Relaxed structures from a DFT study of Si2H6 adsorbed on TiN(111), with a full layer of O in the places of the next N, and H on one O in three

They can include metastable forms and reference structures, such as a clean host or a free molecule. Learned potentials proposed many of the starting structures, and made any amorphous part.

A slab (H10N36O24Si2Ti48), relaxed in r2SCAN+rVV10 with the first 48 atoms held:
120
Lattice="10.3475 0 0 -5.1737 8.9612 0 0 0 31" pbc="T T F"
O 1.725 0 5
O 6.898 0 5
O -0.862 1.494 5
O 4.311 1.494 5
O 1.725 2.987 5
O 6.898 2.987 5
O -0.862 4.481 5
O 4.311 4.481 5
O -3.449 5.974 5
O 1.725 5.974 5
O -0.862 7.468 5
O 4.311 7.468 5
Ti 3.449 0 5.95
Ti 8.623 0 5.95
Ti 0.862 1.494 5.95
Ti 6.036 1.494 5.95
Ti -1.725 2.987 5.95
Ti 3.449 2.987 5.95
Ti 0.862 4.481 5.95
Ti 6.036 4.481 5.95
Ti -1.725 5.974 5.95
Ti 3.449 5.974 5.95
Ti -4.311 7.468 5.95
Ti 0.862 7.468 5.95
N 0 0 7.17
N 5.174 0 7.17
N 2.587 1.494 7.17
N 7.761 1.494 7.17
N 0 2.987 7.17
N 5.174 2.987 7.17
N -2.587 4.481 7.17
N 2.587 4.481 7.17
N 0 5.974 7.17
N 5.174 5.974 7.17
N -2.587 7.468 7.17
N 2.587 7.468 7.17
Ti 1.725 0 8.389
Ti 6.898 0 8.389
Ti -0.862 1.494 8.389
Ti 4.311 1.494 8.389
Ti 1.725 2.987 8.389
Ti 6.898 2.987 8.389
Ti -0.862 4.481 8.389
Ti 4.311 4.481 8.389
Ti -3.449 5.974 8.389
Ti 1.725 5.974 8.389
Ti -0.862 7.468 8.389
Ti 4.311 7.468 8.389
N 0.861 1.498 9.616
N 6.034 1.498 9.616
N -1.72 2.988 9.616
N 3.453 2.988 9.616
N 0.86 4.477 9.614
N 6.034 4.477 9.614
N -1.726 5.979 9.616
N 3.447 5.978 9.616
N -4.307 7.468 9.616
N 0.866 7.469 9.616
N -1.727 8.958 9.614
N 3.447 8.958 9.614
Ti 0.001 -0.001 10.838
Ti 5.173 0 10.839
Ti 2.586 1.493 10.84
Ti 7.76 1.493 10.837
Ti -2.587 4.48 10.837
Ti 2.586 4.479 10.839
Ti 0 5.973 10.838
Ti 5.173 5.974 10.837
Ti 0.001 2.989 10.857
Ti 5.174 2.989 10.858
Ti -2.586 7.471 10.858
Ti 2.588 7.47 10.856
N -0.858 1.502 12.067
N 4.316 1.502 12.069
N 1.712 2.988 12.07
N 6.886 2.987 12.069
N -0.856 4.47 12.07
N 4.318 4.471 12.069
N -3.444 5.983 12.068
N 1.729 5.982 12.069
N -0.875 7.468 12.07
N 4.298 7.468 12.069
N -3.442 8.95 12.07
N 1.731 8.95 12.069
Ti 0.903 1.427 13.246
Ti 3.371 2.987 13.25
Ti 0.781 7.468 13.25
Ti 5.956 7.468 13.249
Ti 3.487 0.072 13.258
Ti 8.664 0.072 13.256
Ti 6.077 1.426 13.251
Ti 8.543 2.989 13.252
Ti 0.903 4.551 13.26
Ti 6.077 4.552 13.258
Ti -1.683 5.905 13.251
Ti 3.49 5.903 13.251
O 2.585 1.492 14.292
O 7.76 1.49 14.271
O 2.585 4.477 14.273
O 7.758 4.479 14.27
O -0.001 5.972 14.272
O 5.172 5.972 14.272
O -0.001 8.957 14.268
O 5.17 8.959 14.268
O -0.003 2.985 14.375
O 5.176 2.987 14.374
O -2.589 7.464 14.385
O 2.585 7.466 14.383
H 0.018 2.949 15.341
H 5.141 2.995 15.34
H -2.598 7.455 15.348
H 2.583 7.463 15.345
H 1.161 0.036 16.692
H 4.547 0.715 16.692
H 0.727 2.404 16.942
H 4.018 3.066 16.887
Si 1.489 1.244 17.484
Si 3.781 1.716 17.475
H 1.012 1.04 18.877
H 4.31 1.748 18.863

A slab (H10N36O24Si2Ti48), relaxed in rev-vdW-DF2 with the first 48 atoms held:
120
Lattice="10.362 0 0 -5.181 8.9737 0 0 0 31.0434" pbc="T T F"
O 1.727 0 5.007
O 6.908 0 5.007
O -0.863 1.496 5.007
O 4.317 1.496 5.007
O 1.727 2.991 5.007
O 6.908 2.991 5.007
O -0.863 4.487 5.007
O 4.317 4.487 5.007
O -3.454 5.982 5.007
O 1.727 5.982 5.007
O -0.863 7.479 5.007
O 4.317 7.479 5.007
Ti 3.454 0 5.958
Ti 8.635 0 5.958
Ti 0.863 1.496 5.958
Ti 6.045 1.496 5.958
Ti -1.727 2.991 5.958
Ti 3.454 2.991 5.958
Ti 0.863 4.487 5.958
Ti 6.045 4.487 5.958
Ti -1.727 5.982 5.958
Ti 3.454 5.982 5.958
Ti -4.317 7.479 5.958
Ti 0.863 7.479 5.958
N 0 0 7.18
N 5.181 0 7.18
N 2.591 1.496 7.18
N 7.772 1.496 7.18
N 0 2.991 7.18
N 5.181 2.991 7.18
N -2.591 4.487 7.18
N 2.591 4.487 7.18
N 0 5.982 7.18
N 5.181 5.982 7.18
N -2.591 7.479 7.18
N 2.591 7.479 7.18
Ti 1.727 0 8.401
Ti 6.908 0 8.401
Ti -0.863 1.496 8.401
Ti 4.317 1.496 8.401
Ti 1.727 2.991 8.401
Ti 6.908 2.991 8.401
Ti -0.863 4.487 8.401
Ti 4.317 4.487 8.401
Ti -3.454 5.982 8.401
Ti 1.727 5.982 8.401
Ti -0.863 7.479 8.401
Ti 4.317 7.479 8.401
N 0.862 1.5 9.629
N 6.043 1.5 9.629
N -1.722 2.992 9.629
N 3.458 2.992 9.629
N 0.861 4.484 9.627
N 6.042 4.484 9.627
N -1.728 5.987 9.629
N 3.452 5.987 9.629
N -4.313 7.479 9.629
N 0.868 7.479 9.629
N -1.729 8.97 9.627
N 3.452 8.97 9.627
Ti 0.001 -0.001 10.853
Ti 5.181 0 10.852
Ti 2.59 1.496 10.853
Ti 7.77 1.495 10.851
Ti 0.001 2.993 10.872
Ti 5.182 2.994 10.872
Ti -2.59 4.487 10.852
Ti 2.591 4.486 10.853
Ti 0 5.982 10.852
Ti 5.181 5.983 10.853
Ti -2.59 7.481 10.872
Ti 2.592 7.481 10.871
N -0.859 1.504 12.082
N 4.322 1.505 12.081
N 1.715 2.992 12.084
N 6.895 2.992 12.083
N -0.857 4.477 12.084
N 4.325 4.477 12.084
N -3.449 5.992 12.084
N 1.732 5.991 12.083
N -0.875 7.478 12.083
N 4.305 7.479 12.085
N -3.448 8.963 12.083
N 1.734 8.963 12.084
Ti 3.493 0.069 13.268
Ti 8.677 0.072 13.275
Ti 0.905 1.429 13.264
Ti 6.085 1.427 13.265
Ti 3.375 2.991 13.266
Ti 8.555 2.992 13.268
Ti 0.903 4.558 13.276
Ti 6.085 4.559 13.276
Ti -1.687 5.913 13.269
Ti 3.494 5.913 13.267
Ti 0.782 7.48 13.268
Ti 5.964 7.48 13.271
O 10.361 -0.001 14.299
O 2.591 1.495 14.315
O 7.769 1.493 14.297
O 2.59 4.485 14.296
O 7.77 4.484 14.297
O -0.001 5.981 14.298
O 5.179 5.981 14.298
O -0.003 8.972 14.295
O -0.006 2.988 14.398
O 5.18 2.989 14.404
O -2.592 7.476 14.402
O 2.589 7.476 14.409
H 0 2.936 15.373
H 5.177 2.955 15.378
H -2.571 7.504 15.377
H 2.586 7.471 15.381
H 4.799 1.479 16.794
H 2.137 3.669 16.838
H 0.605 1.786 16.88
H -1.918 8.573 16.878
Si 3.622 0.904 17.511
Si 1.805 2.395 17.54
H 4.052 0.608 18.912
H 1.424 2.706 18.95

A slab (H10N36O24Si2Ti48), relaxed in vdW-DF2 with the first 48 atoms held:
120
Lattice="10.6041 0 0 -5.3021 9.1834 0 0 0 31.7688" pbc="T T F"
O 1.768 0 5.124
O 7.069 0 5.124
O -0.883 1.531 5.124
O 4.418 1.531 5.124
O 1.768 3.061 5.124
O 7.069 3.061 5.124
O -0.883 4.592 5.124
O 4.418 4.592 5.124
O -3.535 6.122 5.124
O 1.768 6.122 5.124
O -0.883 7.653 5.124
O 4.418 7.653 5.124
Ti 3.534 0 6.098
Ti 8.837 0 6.098
Ti 0.883 1.531 6.098
Ti 6.186 1.531 6.098
Ti -1.768 3.061 6.098
Ti 3.534 3.061 6.098
Ti 0.883 4.592 6.098
Ti 6.186 4.592 6.098
Ti -1.768 6.122 6.098
Ti 3.534 6.122 6.098
Ti -4.418 7.653 6.098
Ti 0.883 7.653 6.098
N 0 0 7.348
N 5.302 0 7.348
N 2.651 1.531 7.348
N 7.953 1.531 7.348
N 0 3.061 7.348
N 5.302 3.061 7.348
N -2.651 4.592 7.348
N 2.651 4.592 7.348
N 0 6.122 7.348
N 5.302 6.122 7.348
N -2.651 7.653 7.348
N 2.651 7.653 7.348
Ti 1.768 0 8.597
Ti 7.069 0 8.597
Ti -0.883 1.531 8.597
Ti 4.418 1.531 8.597
Ti 1.768 3.061 8.597
Ti 7.069 3.061 8.597
Ti -0.883 4.592 8.597
Ti 4.418 4.592 8.597
Ti -3.535 6.122 8.597
Ti 1.768 6.122 8.597
Ti -0.883 7.653 8.597
Ti 4.418 7.653 8.597
N 0.882 1.535 9.852
N 6.184 1.536 9.852
N -1.762 3.062 9.852
N 3.539 3.062 9.852
N 0.881 4.588 9.851
N 6.183 4.588 9.851
N -1.769 6.127 9.853
N 3.533 6.127 9.853
N -4.413 7.654 9.852
N 0.889 7.654 9.852
N -1.77 9.179 9.85
N 3.533 9.179 9.851
Ti 5.302 0 11.097
Ti 2.65 1.53 11.097
Ti 7.952 1.53 11.096
Ti 0.002 3.064 11.132
Ti 5.303 3.065 11.131
Ti -2.651 4.591 11.097
Ti 2.651 4.59 11.098
Ti 0 6.122 11.098
Ti 5.302 6.123 11.098
Ti -2.65 7.657 11.133
Ti 2.653 7.656 11.131
Ti -5.301 9.182 11.098
N -0.881 1.537 12.363
N 4.422 1.538 12.362
N 1.757 3.062 12.365
N 7.058 3.062 12.365
N -0.878 4.583 12.366
N 4.425 4.584 12.366
N -3.531 6.13 12.366
N 1.771 6.129 12.365
N -0.894 7.652 12.365
N 4.408 7.654 12.367
N -3.53 9.174 12.365
N 1.773 9.174 12.366
Ti 3.579 0.081 13.579
Ti 8.886 0.084 13.589
Ti 0.932 1.454 13.576
Ti 6.233 1.451 13.577
Ti 3.444 3.062 13.576
Ti 8.744 3.063 13.579
Ti 0.93 4.675 13.589
Ti 6.233 4.675 13.589
Ti -1.721 6.043 13.582
Ti 3.581 6.041 13.58
Ti 0.789 7.657 13.581
Ti 6.093 7.655 13.584
O 0 0 14.609
O 2.651 1.532 14.622
O 7.951 1.528 14.606
O 2.649 4.588 14.607
O 7.951 4.589 14.607
O -0.001 6.121 14.608
O 5.3 6.121 14.608
O -0.003 9.182 14.605
O -0.006 3.059 14.711
O 5.302 3.059 14.718
O -2.651 7.652 14.718
O 2.649 7.651 14.723
H -0.003 3.017 15.683
H 5.301 3.025 15.689
H 2.647 7.645 15.693
H -2.637 7.679 15.69
H 4.747 1.55 17.113
H -2.195 8.964 17.248
H 0.643 2.208 17.29
H 2.3 3.951 17.419
Si 3.583 1.038 17.876
Si 1.865 2.663 18.007
H 4.057 0.703 19.242
H 1.478 2.889 19.421
